Relaxed structures: amorphous Hf52Al39Zr9 oxide

A learned potential made each cell by melting and quenching, and DFT then relaxed it at 0 K.

A cell of the glass, with its volume free (Al14Hf19O65Zr3), relaxed in r2SCAN+rVV10:
101
Lattice="10.5097 0 0 0 10.5097 0 0 0 10.5097" pbc="T T T"
O 0.709 5.247 0.038
Al 9.379 9.626 0.075
Al 5.127 9.808 0.115
Zr 0.108 3.271 0.224
O 6.089 5.933 0.221
O 1.175 1.569 0.354
Al 10.343 6.832 0.353
O 3.938 0.538 0.545
O 6.727 2.21 0.584
O 3.852 3.075 0.643
Hf 5.654 3.911 0.635
O 9.248 8.174 1.067
O 1.969 9.422 1.228
Al 8.17 1.404 1.347
Zr 7.468 7.085 1.285
Hf 2.441 5.634 1.466
O 9.734 0.324 1.604
Al 1.047 0.377 1.709
O 9.157 2.966 1.749
O 0.787 6.921 2.014
O 5.214 9.481 1.964
O 1.629 3.929 2.092
Al 3.855 0.221 2.321
O 6.728 4.276 2.281
O 4.172 4.797 2.436
O 3.203 7.253 2.432
O 2.354 1.229 2.567
O 8.612 5.99 2.618
Al 1.826 8.417 2.715
O 6.109 6.851 2.829
Al 8.45 4.131 2.873
O 7.755 0.88 3.008
Hf 3.248 2.975 2.956
O 4.854 1.522 3.074
O 0.656 9.785 3.199
Hf 4.732 8.185 3.417
Al 9.382 10.396 3.417
O 3.179 9.567 3.633
Zr 10.156 6.625 3.847
Hf 5.721 5.054 3.904
O 9.803 4.492 3.983
O 8.79 8.774 3.961
Hf 6.376 1.693 4.439
O 7.465 3.485 4.418
O 1.342 7.911 4.523
O 2.115 2.937 4.648
O 1.407 5.557 4.64
O 4.703 3.472 4.712
O 10.214 0.697 4.866
Al 0.733 3.956 4.867
O 4.345 6.532 4.914
O 5.951 8.664 4.986
Hf 1.485 9.942 5.145
Al 7.625 9.197 5.199
O 7.632 0.428 5.431
O 6.737 5.687 5.589
O 9.367 6.51 5.652
Hf 2.484 6.754 5.927
O 5.102 1.168 5.985
O 2.564 0.824 6.115
Hf 8.474 4.578 6.107
Hf 3.454 2.718 6.216
O 10.164 3.423 6.15
O 3.053 8.804 6.259
Hf 9.291 1.534 6.499
Hf 5.659 7.183 6.468
O 7.835 8.366 6.744
O 2.723 4.489 6.911
O 0.329 9.205 6.865
O 7.773 2.922 7.097
O 1.022 6.5 7.34
Hf 4.104 10.411 7.283
Hf 9.699 7.475 7.417
O 0.287 1.368 7.68
O 3.875 6.619 7.666
O 5.387 8.816 7.683
O 8.188 0.489 7.909
O 8.822 5.538 7.891
O 3.864 1.997 8.076
Al 0.783 10.354 8.17
O 6.483 6.565 8.257
Hf 7.216 9.372 8.547
Hf 2.053 5.356 8.711
O 2.515 10.317 8.725
O 5.705 0.291 9.09
Hf 7.341 1.993 9.063
O 8.938 8.406 9.063
Al 7.565 5.443 9.153
O 1.743 3.453 9.261
O 6.553 3.952 9.269
Hf 4.873 7.037 9.448
O 9.102 2.698 9.629
Hf 2.94 1.845 9.842
O 1.253 7.411 9.8
O 0.387 9.837 9.776
Al 2.066 8.988 10.04
O 3.841 8.593 10.077
O 3.475 5.675 10.177
O 6.38 8.456 10.309
O 7.979 0.18 10.404
O 8.665 5.974 10.478

A cell of the glass, with its volume free (Al14Hf18O63Zr3), relaxed in r2SCAN+rVV10:
98
Lattice="10.4465 0 0 0 10.4465 0 0 0 10.4465" pbc="T T T"
Hf 9.652 4.945 0.02
O 9.926 0.519 0.101
Hf 8.311 1.945 0.12
Hf 7.446 7.992 0.091
O 2.64 0.041 0.265
Hf 1.136 1.65 0.378
Hf 6.265 4.423 0.615
O 5.423 8.013 0.625
Hf 4.787 10.082 0.608
O 0.951 8.512 0.715
O 4.498 5.451 0.786
O 8.168 3.981 0.927
O 8.879 8.854 1.247
Hf 2.669 4.538 1.321
O 2.147 6.46 1.382
O 4.848 1.206 1.785
Al 1.976 9.463 1.779
O 8.071 1.334 1.943
O 1.288 3.109 1.909
O 9.962 5.887 1.951
O 7.126 6.75 1.965
O 3.684 9 2.087
O 1.27 0.589 2.249
Al 8.208 10.113 2.269
O 6.095 3.872 2.592
Al 0.943 6.813 2.667
Hf 5.246 7.874 2.717
O 6.617 9.403 2.676
Al 8.567 6.36 2.926
O 3.411 3.636 3.086
O 1.23 8.527 3.167
Zr 5.17 2.184 3.444
Hf 1.849 2.02 3.606
O 4.762 6.154 3.695
Al 6.141 5.015 3.929
O 1.825 5.819 3.899
O 9.526 7.353 4.03
O 8.723 9.997 4.002
O 3.551 1.101 4.218
Al 3.42 5.015 4.304
O 7.698 5.644 4.331
O 4.928 9.106 4.403
Hf 0.035 9.171 4.692
O 6.56 1.449 4.78
Hf 6.848 9.81 4.816
O 5.072 3.984 4.939
O 0.933 0.555 5.008
O 1.655 3.138 5.221
Hf 3.242 9.672 5.384
O 6.946 7.909 5.55
Al 8.572 6.83 5.624
O 1.809 8.251 5.628
O 9.891 5.443 5.894
O 3.212 5.406 6.038
Zr 1.347 6.248 6.02
O 9.68 8.324 6.315
O 9.425 2.477 6.58
Hf 7.365 2.034 6.732
O 2.721 0.495 6.84
Zr 1.181 1.986 6.771
O 7.066 4.137 6.804
O 7.01 10.309 6.794
Hf 4.813 4.34 6.933
O 4.236 8.829 6.887
Al 5.811 7.979 6.967
Al 9.633 4.181 7.131
O 5.445 2.307 7.309
O 8.226 6.714 7.419
O 5.542 6.268 7.452
O 3.266 3.256 7.741
O 0.857 3.916 7.661
O 0.764 6.676 7.88
Al 9.65 7.729 8.038
Al 7.259 5.412 8.109
O 7.777 1.342 8.613
O 6.23 8.406 8.645
Hf 2.611 9.977 8.632
Al 7.201 10.049 8.6
O 8.754 4.521 8.651
O 1.486 1.313 8.778
Al 2.169 4.196 8.811
O 0.783 8.97 8.779
O 3.071 5.757 8.867
O 5.401 4.398 9.003
O 8.674 9.028 8.995
O 4.528 0.367 9.149
Hf 4.631 2.362 9.124
Hf 4.754 6.666 9.467
O 3.317 8.178 9.505
O 6.908 6.086 9.83
O 9.664 6.979 9.848
Hf 1.555 7.105 9.775
O 2.944 3.136 10.237
O 1.198 4.975 10.165
O 10.1 2.934 10.257
Al 10.037 9.241 10.266
O 6.203 2.529 10.426
O 6.818 10.101 10.426

A cell of the glass, with its volume free (Al14Hf19O65Zr3), relaxed in r2SCAN+rVV10:
101
Lattice="10.5907 0 0 0 10.5907 0 0 0 10.5907" pbc="T T T"
O 8.238 8.801 0.066
O 8.911 5.705 0.206
O 2.01 2.553 0.527
O 0.874 8.681 0.614
Hf 3.271 1.025 0.714
Al 7.706 10.373 0.7
Al 0.996 3.855 1.053
O 6.865 2.44 1.162
Zr 7.905 4.145 1.207
Al 10.345 1.274 1.253
Hf 7.924 7.207 1.354
O 5.744 7.839 1.379
O 3.668 9.722 1.59
O 6.289 10.524 1.726
O 8.911 0.451 1.824
O 10.171 2.982 1.882
O 1.177 0.522 2.028
O 6.648 5.569 2.048
Hf 4.51 5.966 1.974
O 3.642 4.26 2.051
Hf 1.878 8.971 2.222
O 4.271 1.738 2.306
O 1.005 5.082 2.268
Al 5.243 9.257 2.268
Al 6.075 1.629 2.548
O 2.969 7.161 2.551
O 9.191 6.226 2.655
O 8.455 8.689 2.777
O 8.143 3.927 3.318
O 0.738 7.844 3.385
Hf 10.03 4.436 3.501
Al 1.64 6.267 3.465
Al 8.481 10.423 3.503
Al 1.166 0.872 3.812
O 5.785 3.087 3.838
Hf 3.719 3.227 3.774
O 7.115 0.943 3.899
O 4.894 5.672 4.01
O 5.38 8.911 3.983
O 2.202 10.067 4.051
O 1.856 2.446 4.192
O 10.096 0.406 4.322
Hf 9.525 7.628 4.276
Hf 6.74 4.994 4.406
O 2.502 5.033 4.468
O 0.145 5.899 4.737
O 7.811 6.699 4.768
O 4.436 1.187 4.855
Hf 3.928 9.869 5.1
O 10.22 3.371 5.237
O 8.242 9.341 5.163
O 3.287 7.76 5.43
Hf 6.255 1.825 5.571
O 7.191 3.647 5.888
O 3.961 3.808 5.936
Hf 3.943 5.916 5.942
Hf 6.657 8.169 5.859
Hf 1.471 3.962 6.016
O 10.575 8.618 6.007
O 5.981 6.127 6.21
Hf 9.61 10.468 6.339
O 8.033 1.235 6.39
O 5.35 9.547 6.601
Hf 1.766 8.056 6.745
O 2.725 9.953 6.748
Zr 8.947 3.203 6.915
O 2.031 5.918 6.889
O 2.246 2.428 7.105
O 10.32 1.449 7.536
O 5.037 1.504 7.474
Al 3.977 3.043 7.585
O 7.482 7.809 7.571
O 0.212 4.054 7.655
O 8.432 5.107 7.832
O 4.362 6.188 8.039
O 5.564 3.773 8.13
O 9.098 9.898 8.21
Hf 6.48 5.588 8.3
Hf 4.034 10.435 8.281
O 2.114 8.397 8.61
O 8.333 2.611 8.747
O 2.984 3.853 8.924
Al 8.465 8.392 8.908
Al 9.068 0.961 8.954
Hf 1.269 2.381 8.965
O 10.001 7.459 8.953
Hf 10.05 5.399 9.102
Al 3.086 5.616 9.183
O 2.466 0.718 9.313
O 4.813 9.129 9.465
Zr 6.367 2.42 9.557
O 1.43 6.077 9.724
O 7.509 0.622 9.803
O 6.75 6.922 9.814
Al 0.986 7.805 9.76
O 10.37 1.193 10.116
O 4.78 1.302 10.089
O 0.167 3.839 10.112
O 6.754 4.351 10.134
Al 5.209 7.657 10.206
O 4.057 6.334 10.571

A cell of the glass, with its volume free (Al14Hf18O65Zr4), relaxed in r2SCAN+rVV10:
101
Lattice="10.5115 0 0 0 10.5115 0 0 0 10.5115" pbc="T T T"
O 1.757 0.803 0.141
O 8.477 1.614 0.09
Hf 10.198 0.511 0.248
O 4.631 1.251 0.286
O 0.349 9.092 0.343
O 5.281 4.292 0.406
Zr 1.098 4.305 0.675
Hf 8.016 8.168 0.732
O 6.205 9.186 0.683
O 0.05 2.518 1.036
Hf 2.336 8.04 1.019
O 4.265 7.3 1.148
O 2.697 3.143 1.267
Hf 8.576 3.273 1.469
O 6.666 1.781 1.612
O 1.802 6.007 1.574
O 8.462 10.011 1.641
Hf 5.672 5.958 1.695
Hf 4.802 2.836 1.869
O 9.474 7.447 1.948
O 9.863 4.785 1.975
Hf 2.023 1.306 2.178
O 0.19 0.303 2.428
O 2.759 9.843 2.375
O 7.102 7.13 2.475
O 7.25 4.528 2.585
Al 7.612 0.708 2.808
O 4.566 4.802 2.893
O 1.323 8.034 2.854
Hf 10.027 8.966 3.082
O 3.712 1.64 3.16
O 8.688 2.132 3.154
Hf 8.771 6.001 3.294
Al 1.525 6.207 3.365
O 6.292 0.077 3.778
O 5.699 2.683 3.766
O 1.041 2.058 3.893
Al 9.98 1.231 3.97
O 1.941 4.581 3.998
O 8.785 10.347 4.061
O 3.05 6.939 4.18
Al 4.953 1.159 4.397
Al 6.913 3.793 4.362
O 0.071 6.422 4.366
Hf 2.607 8.915 4.359
O 8.74 7.825 4.476
O 8.507 4.586 4.795
Hf 3.782 5.04 4.773
O 4.083 10.167 4.944
Zr 7.227 9.166 4.967
O 0.61 9.329 4.99
Al 1.506 3.214 5.141
O 6.085 7.519 5.198
O 5.8 4.7 5.564
O 9.714 1.54 5.742
O 7.375 2.578 5.663
O 3.101 3.469 5.857
Al 9.051 3.275 5.973
Zr 10.137 7.619 6.115
O 0.246 3.864 6.21
O 4.86 1.618 6.279
O 1.738 1.535 6.545
O 2.709 8.834 6.5
O 3.79 6.024 6.571
O 6.445 9.954 6.596
O 8.74 9.143 6.661
Hf 5.706 6.508 6.796
O 1.219 6.368 6.904
Zr 0.235 0.338 6.994
Hf 4.419 10.004 6.995
Al 3.315 2.232 7.151
Hf 6.211 2.986 7.197
O 9.342 6.109 7.373
Al 0.3 4.992 7.553
O 8.562 3.658 7.662
O 4.646 8.097 7.726
Hf 2.71 7.262 7.86
O 0.413 8.839 7.872
Al 7.447 9.268 7.977
O 7.026 7.481 8.106
O 3.393 0.733 8.241
O 4.28 3.304 8.245
O 6.263 4.901 8.204
O 10.029 1.269 8.665
O 6.945 1.847 8.672
Hf 8.08 5.715 8.924
O 5.755 9.903 8.863
Al 8.629 2.512 9.025
O 0.735 4.496 9.198
O 4.107 6.241 9.177
Al 4.78 4.636 9.27
Al 0.128 8.066 9.441
O 8.266 9.659 9.553
O 1.655 7.226 9.662
Hf 5.166 8.073 9.806
O 9.22 7.111 9.851
Al 3.324 0.416 9.958
O 3.402 9.143 10.039
O 8.381 4.076 10.102
Hf 6.604 0.545 10.382
O 6.707 6.624 10.454

A cell of the glass, with its volume free (Al14Hf19O65Zr3), relaxed in r2SCAN+rVV10:
101
Lattice="10.5317 0 0 0 10.5317 0 0 0 10.5317" pbc="T T T"
O 5.661 6.601 0.016
O 8.015 6.333 0.12
O 0.934 7.746 0.118
Hf 5.861 2.86 0.28
O 10.165 3.22 0.318
O 4.302 4.229 0.573
O 7.205 9.189 0.755
Al 2.943 1.025 0.877
Hf 5.405 10.166 0.999
O 8.494 0.831 1.069
O 4.618 1.546 1.192
O 10.111 6.027 1.206
O 3.155 6.888 1.196
Hf 8.816 4.508 1.408
O 1.815 4.851 1.406
O 1.735 2.105 1.536
Al 1.24 6.612 1.451
Hf 6.772 7.162 1.635
O 3.317 9.975 1.63
O 0.597 10.173 1.593
Hf 10.287 1.546 1.664
O 6.892 3.47 2.03
O 5.319 8.446 2.219
Al 8.069 9.985 2.257
Hf 3.594 4.941 2.501
O 5.438 5.812 2.742
Zr 3.441 8.256 2.733
O 6.527 0.2 2.819
O 9.647 3.221 2.825
O 7.897 5.769 2.817
O 1.23 7.992 2.789
O 8.36 8.261 2.788
O 9.449 0.142 3.323
Al 0.462 9.571 3.301
O 4.437 3.611 3.724
O 2.797 6.371 3.707
Hf 6.486 4.249 3.845
Al 8.888 6.922 3.825
O 10.421 6.022 3.957
O 1.218 0.3 4.383
O 1.691 3.617 4.357
Al 1.258 7.062 4.432
O 3.287 9.03 4.649
Zr 6.038 0.538 4.737
Hf 10.284 3.973 4.664
O 4.081 1.087 4.789
O 0.114 8.649 4.932
O 6.867 2.342 4.992
O 8.125 4.668 5.042
O 5.888 9.044 5.155
Al 2.675 0.128 5.415
Hf 9.8 0.466 5.408
Hf 3.264 3.068 5.395
O 8.348 7.198 5.483
O 9.811 2.355 5.726
O 5.024 6.684 5.728
O 7.975 10.223 5.712
Al 4.413 8.283 5.805
O 5.275 3.911 6.134
O 1.778 7.169 6.112
O 10.324 5.096 6.447
O 2.35 1.623 6.529
Al 8.584 5.665 6.499
O 2.86 4.73 6.578
Hf 7.239 8.518 6.551
Al 4.493 5.384 6.698
Al 0.787 8.642 6.697
O 2.367 9.657 6.984
O 5.693 0.968 7.123
Hf 6.671 2.693 7.109
O 10.513 10.298 7.155
O 4.8 8.921 7.425
O 8.002 4.311 7.625
Hf 1.338 5.82 7.633
O 7.825 6.774 7.85
O 0.117 7.543 7.94
Hf 1.419 0.935 8.256
O 8.3 1.747 8.265
O 5.024 5.795 8.295
O 7.265 9.533 8.316
O 0.766 2.864 8.468
Al 3.271 8.978 8.525
Al 5.659 10.31 8.451
O 2.833 7.281 8.628
Hf 9.409 3.347 8.839
O 5.84 3.417 8.862
O 10.297 5.23 9.051
Zr 6.834 5.496 9.115
O 2.408 4.853 9.177
O 1.954 9.848 9.424
Hf 8.364 0.151 9.658
O 4.518 9.686 9.705
O 2.708 1.764 9.768
Hf 9.765 7.044 9.809
O 10.444 0.783 9.897
Hf 3.796 6.097 9.931
O 9.459 9.025 9.935
O 6.349 0.881 9.963
O 7.823 3.858 10.245
Hf 1.675 3.457 10.384
Al 0.578 9.523 10.467

A cell of the glass, with its volume free (Al14Hf19O65Zr3), relaxed in r2SCAN+rVV10:
101
Lattice="10.509 0 0 0 10.509 0 0 0 10.509" pbc="T T T"
O 8.953 0.974 0.044
Hf 0.079 10.11 0
O 4.774 6.222 0.123
Al 0.878 7.112 0.068
Al 7.397 3.819 0.167
O 8.832 8.998 0.277
O 2.62 3.095 0.373
Hf 3.035 5.117 0.421
Hf 4.55 0.661 0.663
O 6.414 10.416 0.696
O 2.476 7.056 0.766
O 7.571 5.434 0.852
O 9.952 6.392 0.888
O 6.458 7.802 0.898
O 7.482 2.638 1.486
O 0.781 8.74 1.454
Hf 1.4 2.145 1.646
O 10.073 3.153 1.615
O 2.758 0.413 1.656
Al 8.923 1.635 1.784
Hf 2.855 8.75 1.793
Hf 5.883 5.993 1.905
Al 10.208 4.956 2.008
O 10.439 0.579 2.054
O 1.485 4.923 2.088
O 4.082 5.079 2.222
O 4.76 1.853 2.295
Hf 6.781 9.243 2.408
O 4.74 9.715 2.553
Al 6.191 2.729 2.682
O 7.955 0.486 2.868
O 6.55 4.419 3.092
O 8.592 8.313 3.157
O 3.158 7.501 3.28
Hf 10.339 9.277 3.29
O 6.303 7.277 3.369
O 2.197 2.192 3.474
O 9.333 5.236 3.55
Hf 3.539 0.621 3.728
Hf 2.723 5.523 3.671
O 1.917 9.748 3.722
Al 7.959 4.301 4.198
O 8.856 2.713 4.294
O 0.67 7.606 4.288
O 6.353 2.195 4.371
Al 7.531 7.705 4.611
O 6.924 9.484 4.62
O 3.754 4.145 4.681
O 1.191 4.464 4.75
Al 2.394 8.306 4.866
Hf 7.837 0.864 4.964
O 9.71 10.215 5.009
O 3.869 9.456 5.148
Al 2.322 2.972 5.208
Hf 10.398 6.035 5.339
O 3.811 1.747 5.398
O 2.872 6.649 5.516
O 8.612 6.814 5.641
O 0.9 1.914 5.698
Al 9.967 2.895 5.66
Hf 5.22 3.293 5.745
O 7.006 4.55 5.682
O 6.254 7.453 6.057
Zr 5.49 9.275 6.163
O 6.336 0.62 6.427
O 9.62 4.37 6.5
O 1.609 9.007 6.509
Hf 0.423 0.177 6.627
O 9.003 1.644 6.618
Al 6.568 5.905 6.782
O 4.917 5.1 6.9
O 2.554 3.553 6.981
O 0.895 6.05 7.135
Hf 2.902 5.62 7.245
O 5.559 2.84 7.685
O 2.13 0.645 7.788
O 4.772 9.78 8.013
Al 5.583 1.081 8.079
O 3.642 7.382 8.201
Zr 2.67 9.246 8.304
O 10.011 0.012 8.425
Hf 10.246 4.915 8.417
O 0.345 2.885 8.548
O 6.433 5.962 8.605
Hf 9.014 1.864 8.67
Al 5.328 4.373 8.72
O 9.193 6.529 8.741
O 7.168 0.908 8.843
Zr 2.387 2.458 8.838
O 3.556 4.508 9.006
O 7.048 8.588 9.065
O 4.236 1.378 9.339
O 8.546 3.724 9.342
Hf 5.249 7.797 9.515
O 1.115 8.569 9.469
O 1.25 5.519 9.692
Al 7.613 10.088 9.944
O 1.296 1.13 10.254
O 5.744 3.696 10.285
Hf 8.219 7.081 10.301
O 3.912 9.189 10.442
